Relaxed surfaces of SeGaSi (P63mc)

Miller indices refer to the conventional cell with roughly a = 3.8 Å, c = 22.1 Å. A slab's termination, or an adsorbate's site, needn't be the most stable one. Unless it was free, the lattice is the bulk crystal's, which may come from another functional.

A (0001) slab (4 Ga, 4 Se and 4 Si atoms), relaxed in r2SCAN+D4 with the first 4 atoms held:
12
Lattice="3.8005 0 0 -1.9002 3.2913 0 0 0 32.8864" pbc="T T F"
Ga 0 0 13.661
Se 0 2.194 14.787
Se 1.9 1.097 18.099
Ga 0 2.194 19.226
Se 0 2.194 6.974
Ga 1.9 1.097 8.101
Si 1.9 1.097 10.49
Si 0 0 11.273
Si 0 2.194 21.614
Si 0 0 22.397
Ga 0 0 24.786
Se 1.9 1.097 25.913

A (10-10) slab (16 Ga, 16 Se and 16 Si atoms), relaxed in r2SCAN+D4:
48
Lattice="3.8005 0 0 0 22.2588 0 0 0 27.1053" pbc="T T F"
Si 0 18.595 7.338
Se 1.9 8.367 7.638
Ga 0 6.809 7.802
Se 1.9 1.489 7.965
Si 1.9 17.339 7.95
Ga 1.9 15.071 8.418
Se 0 13.573 8.867
Ga 0 2.455 8.959
Se 0 20.277 9.137
Si 0 4.893 9.2
Ga 1.9 8.072 10.236
Si 1.9 5.691 10.326
Si 1.9 17.092 10.325
Ga 1.9 19.481 10.483
Se 0 9.388 11.055
Se 0 1.627 11.404
Ga 0 13.997 11.369
Si 0 16.372 11.434
Se 1.9 12.724 12.276
Ga 1.9 2.642 12.544
Si 1.9 5.035 12.539
Se 1.9 20.668 12.674
Ga 0 8.377 13.38
Si 0 5.983 13.482
Si 0 17.112 13.623
Ga 0 19.506 13.725
Se 1.9 9.539 14.431
Ga 1.9 13.772 14.561
Si 1.9 16.164 14.567
Se 1.9 1.595 14.829
Ga 0 2.867 15.736
Si 0 5.242 15.671
Se 0 12.756 15.702
Se 0 20.518 16.05
Ga 1.9 8.352 16.623
Si 1.9 5.963 16.78
Si 1.9 16.82 16.78
Ga 1.9 19.201 16.87
Si 0 16.022 17.905
Se 0 9.148 17.969
Ga 0 13.584 18.146
Se 0 2.444 18.238
Ga 1.9 3.942 18.687
Se 1.9 12.618 19.14
Si 1.9 6.21 19.155
Ga 0 17.938 19.304
Se 1.9 19.496 19.468
Si 0 7.465 19.767

A (10-15) slab (40 Ga, 40 Se and 40 Si atoms), relaxed in r2SCAN+D4 with the first 46 atoms held:
120
Lattice="7.601 0 0 1.9002 27.6816 0 0 0 27.1804" pbc="T T F"
Se 3.8 15.262 11.83
Se 7.601 15.262 11.83
Ga 1.9 20.788 11.822
Ga 5.701 20.788 11.822
Si 1.9 24.646 11.945
Si 5.701 24.646 11.945
Ga 1.9 13.704 12.042
Ga 5.701 13.704 12.042
Se 3.8 1.095 12.271
Se 7.601 1.095 12.271
Ga 1.9 6.621 12.263
Ga 5.701 6.621 12.263
Se 3.8 5.063 12.476
Se 7.601 5.063 12.476
Se 1.9 18.578 12.917
Se 5.701 18.578 12.917
Si 1.9 22.709 13.242
Si 5.701 22.709 13.242
Si 3.8 9.827 13.269
Si 7.601 9.827 13.269
Ga 1.9 26.567 13.366
Ga 5.701 26.567 13.366
Si 1.9 8.542 13.683
Si 5.701 8.542 13.683
Se 1.9 13.305 14.476
Se 5.701 13.305 14.476
Ga 3.8 18.831 14.469
Ga 7.601 18.831 14.469
Si 3.8 22.689 14.592
Si 7.601 22.689 14.592
Ga 3.8 11.748 14.689
Ga 7.601 11.748 14.689
Ga 3.8 4.664 14.91
Ga 7.601 4.664 14.91
Se 3.8 26.82 14.917
Se 7.601 26.82 14.917
Se 1.9 3.106 15.122
Se 5.701 3.106 15.122
Se 3.8 16.621 15.563
Se 7.601 16.621 15.563
Si 1.9 7.87 15.915
Si 5.701 7.87 15.915
Si 3.8 20.752 15.889
Si 7.601 20.752 15.889
Ga 3.8 24.61 16.012
Ga 7.601 24.61 16.012
Se 7.917 8.647 7.129
Se 4.265 9.842 7.425
Ga 1.846 10.333 7.49
Se 5.699 22.644 7.533
Se 1.899 23.608 7.714
Si 5.698 26.711 7.657
Ga 7.601 1.211 7.802
Si 3.305 13.72 7.877
Si 4.882 12.126 8.079
Ga 3.799 1.343 8.359
Si 1.473 12.427 8.448
Si 1.898 25.803 8.515
Si 6.865 13.141 8.666
Se 1.559 16.789 8.719
Se 5.451 17.075 8.943
Se 1.873 2.624 9.14
Se 5.726 2.623 9.14
Ga 3.972 22.774 9.129
Ga 7.425 22.772 9.131
Ga 7.22 15.577 9.349
Ga 3.591 15.674 9.284
Si 3.977 26.49 9.288
Si 7.42 26.49 9.286
Ga 7.695 8.533 9.529
Ga 3.961 8.645 9.714
Se 5.767 6.994 9.818
Se 2.052 7.046 9.862
Se 3.772 20.549 10.245
Se 7.625 20.548 10.246
Si 5.87 11.865 10.551
Si 3.833 24.588 10.637
Si 7.569 24.589 10.636
Ga 1.849 0.731 10.723
Ga 5.751 0.729 10.724
Si 1.916 11.756 10.653
Si 7.651 10.426 11.027
Si 3.907 10.601 11.048
Si 3.8 6.604 16.305
Si 7.6 6.569 16.425
Ga 1.851 16.985 17.101
Ga 5.75 16.988 17.1
Ga 1.909 9.872 17.23
Ga 5.688 9.874 17.227
Se 3.798 11.421 17.177
Se 7.599 11.397 17.167
Si 1.933 20.8 17.2
Si 5.668 20.806 17.198
Ga 1.781 2.563 17.528
Ga 5.823 2.563 17.526
Se 1.874 24.828 17.599
Se 5.727 24.84 17.598
Se 7.602 1.066 17.897
Se 3.802 1.318 18.249
Si 3.798 5.724 18.458
Si 2.08 18.899 18.55
Si 5.523 18.903 18.548
Si 7.603 5.721 18.7
Se 1.876 15.093 18.704
Se 5.73 15.097 18.704
Ga 2.075 22.602 18.716
Ga 5.528 22.608 18.717
Si 1.922 4.458 19.007
Si 5.678 4.462 19.001
Si 7.602 19.584 19.32
Ga 3.8 7.842 19.503
Ga 3.802 16.379 19.475
Ga 7.602 7.884 19.62
Se 1.917 9.354 19.782
Se 5.684 9.353 19.777
Ga 3.804 3.122 20.03
Ga 7.604 16.511 20.029
Se 7.602 21.778 20.136
Si 3.802 18.687 20.181
Se 3.801 22.766 20.317

A (10-15) slab (40 Ga, 40 Se and 40 Si atoms), relaxed in r2SCAN+D4 with the first 46 atoms held:
120
Lattice="7.601 0 0 1.9002 27.6816 0 0 0 27.1804" pbc="T T F"
Se 3.8 15.262 11.83
Se 7.601 15.262 11.83
Ga 1.9 20.788 11.822
Ga 5.701 20.788 11.822
Si 1.9 24.646 11.945
Si 5.701 24.646 11.945
Ga 1.9 13.704 12.042
Ga 5.701 13.704 12.042
Se 3.8 1.095 12.271
Se 7.601 1.095 12.271
Ga 1.9 6.621 12.263
Ga 5.701 6.621 12.263
Se 3.8 5.063 12.476
Se 7.601 5.063 12.476
Se 1.9 18.578 12.917
Se 5.701 18.578 12.917
Si 1.9 22.709 13.242
Si 5.701 22.709 13.242
Si 3.8 9.827 13.269
Si 7.601 9.827 13.269
Ga 1.9 26.567 13.366
Ga 5.701 26.567 13.366
Si 1.9 8.542 13.683
Si 5.701 8.542 13.683
Se 1.9 13.305 14.476
Se 5.701 13.305 14.476
Ga 3.8 18.831 14.469
Ga 7.601 18.831 14.469
Si 3.8 22.689 14.592
Si 7.601 22.689 14.592
Ga 3.8 11.748 14.689
Ga 7.601 11.748 14.689
Ga 3.8 4.664 14.91
Ga 7.601 4.664 14.91
Se 3.8 26.82 14.917
Se 7.601 26.82 14.917
Se 1.9 3.106 15.122
Se 5.701 3.106 15.122
Se 3.8 16.621 15.563
Se 7.601 16.621 15.563
Si 1.9 7.87 15.915
Si 5.701 7.87 15.915
Si 3.8 20.752 15.889
Si 7.601 20.752 15.889
Ga 3.8 24.61 16.012
Ga 7.601 24.61 16.012
Se 7.921 8.654 7.121
Se 4.282 9.826 7.424
Ga 1.867 10.319 7.481
Se 5.7 22.638 7.529
Se 1.899 23.609 7.711
Si 5.699 26.709 7.655
Ga 7.602 1.208 7.801
Si 3.356 13.673 8.035
Si 4.937 12.071 8.124
Ga 3.799 1.341 8.356
Si 1.471 12.417 8.422
Si 1.898 25.807 8.51
Si 6.894 13.167 8.655
Se 1.583 16.783 8.678
Se 5.47 17.082 8.921
Se 1.872 2.622 9.138
Se 5.728 2.621 9.137
Ga 3.972 22.775 9.125
Ga 7.425 22.774 9.127
Ga 3.609 15.704 9.316
Si 3.978 26.489 9.288
Si 7.42 26.49 9.286
Ga 7.245 15.603 9.358
Ga 7.701 8.529 9.529
Ga 3.964 8.634 9.726
Se 5.772 6.993 9.812
Se 2.054 7.043 9.856
Se 3.772 20.549 10.244
Se 7.625 20.548 10.245
Si 5.861 11.862 10.539
Si 1.917 11.759 10.644
Si 3.833 24.587 10.635
Si 7.568 24.589 10.635
Ga 1.85 0.729 10.724
Ga 5.751 0.728 10.725
Si 7.65 10.426 11.023
Si 3.901 10.594 11.054
Si 3.8 6.604 16.309
Si 7.601 6.566 16.426
Ga 1.851 16.987 17.102
Ga 5.75 16.989 17.102
Ga 1.909 9.872 17.23
Ga 5.689 9.874 17.227
Se 3.798 11.425 17.169
Se 7.599 11.402 17.159
Si 1.934 20.798 17.201
Si 5.668 20.803 17.2
Ga 1.786 2.57 17.537
Ga 5.817 2.571 17.535
Se 1.874 24.827 17.598
Se 5.727 24.839 17.597
Se 7.602 1.075 17.894
Se 3.802 1.315 18.234
Si 3.799 5.719 18.463
Si 2.08 18.898 18.552
Si 5.524 18.903 18.55
Si 7.602 5.709 18.695
Se 1.875 15.09 18.7
Se 5.729 15.093 18.7
Ga 2.075 22.602 18.716
Ga 5.528 22.607 18.718
Si 1.926 4.458 19.022
Si 5.674 4.461 19.018
Si 7.603 19.58 19.329
Ga 3.8 7.84 19.501
Ga 3.801 16.377 19.475
Ga 7.602 7.88 19.604
Se 1.915 9.36 19.77
Se 5.686 9.359 19.765
Ga 7.603 16.507 20.03
Ga 3.803 3.089 20.077
Se 7.603 21.781 20.134
Si 3.803 18.686 20.183
Se 3.802 22.764 20.317

A (11-26) slab (28 Ga, 28 Se and 28 Si atoms), relaxed in r2SCAN+D4 with the first 36 atoms held:
84
Lattice="6.5826 0 0 0 25.0089 0 0 0 27.6514" pbc="T T F"
Ga 3.291 3.098 11.712
Ga 0 15.602 11.712
Se 4.388 7.914 12.044
Si 5.486 11.909 11.955
Se 5.486 20.419 12.044
Si 4.388 24.414 11.955
Se 5.486 4.1 12.225
Se 4.388 16.604 12.225
Si 0 0.105 12.314
Si 3.291 12.609 12.314
Ga 2.194 8.917 12.557
Ga 1.097 21.421 12.557
Ga 0 2.231 13.403
Ga 3.291 14.736 13.403
Si 2.194 11.043 13.646
Si 1.097 23.547 13.646
Se 1.097 7.048 13.735
Se 2.194 19.552 13.735
Se 2.194 3.233 13.916
Se 1.097 15.738 13.916
Si 0 11.743 14.005
Si 3.291 24.248 14.005
Ga 5.486 8.051 14.249
Ga 4.388 20.555 14.249
Ga 3.291 1.365 15.094
Ga 0 13.87 15.094
Si 5.486 10.177 15.338
Si 4.388 22.681 15.338
Se 4.388 6.182 15.426
Se 5.486 18.686 15.426
Se 5.486 2.367 15.608
Se 4.388 14.872 15.608
Si 3.291 10.877 15.696
Si 0 23.381 15.696
Ga 2.194 7.184 15.94
Ga 1.097 19.689 15.94
Se 1.128 10.599 6.967
Se 2.163 23.104 6.967
Ga 5.788 11.541 7.924
Ga 4.086 24.045 7.924
Si 4.14 1.404 8.288
Si 5.734 13.909 8.288
Se 4.411 9.641 8.662
Se 5.462 22.145 8.662
Ga 2.169 10.547 9.1
Ga 1.122 23.052 9.1
Si 6.165 1.565 9.32
Si 3.709 14.07 9.32
Si 1.164 0.153 10.238
Si 2.127 12.658 10.238
Ga 0.311 3.609 10.3
Se 2.261 4.827 10.347
Ga 2.981 16.114 10.3
Se 1.031 17.331 10.347
Se 1.085 8.729 10.385
Se 2.207 21.234 10.385
Si 3.364 0.999 10.558
Si 6.51 13.504 10.558
Ga 5.492 9.765 10.885
Ga 4.382 22.27 10.885
Ga 0.009 0.519 16.765
Ga 3.282 13.023 16.765
Si 2.269 9.282 17.096
Si 1.022 21.786 17.096
Se 2.188 1.553 17.268
Se 1.159 5.456 17.303
Se 1.103 14.058 17.268
Se 2.132 17.961 17.303
Ga 5.795 6.675 17.351
Si 0.069 10.129 17.413
Ga 4.079 19.18 17.351
Si 3.223 22.633 17.413
Si 5.068 8.719 18.331
Si 4.806 21.224 18.331
Ga 0.021 12.238 18.549
Ga 3.271 24.743 18.549
Se 5.512 0.641 18.989
Se 4.362 13.145 18.989
Si 3.045 8.878 19.367
Si 0.246 21.383 19.367
Ga 2.984 11.246 19.726
Ga 0.308 23.75 19.726
Se 1.061 12.186 20.684
Se 2.231 24.69 20.684
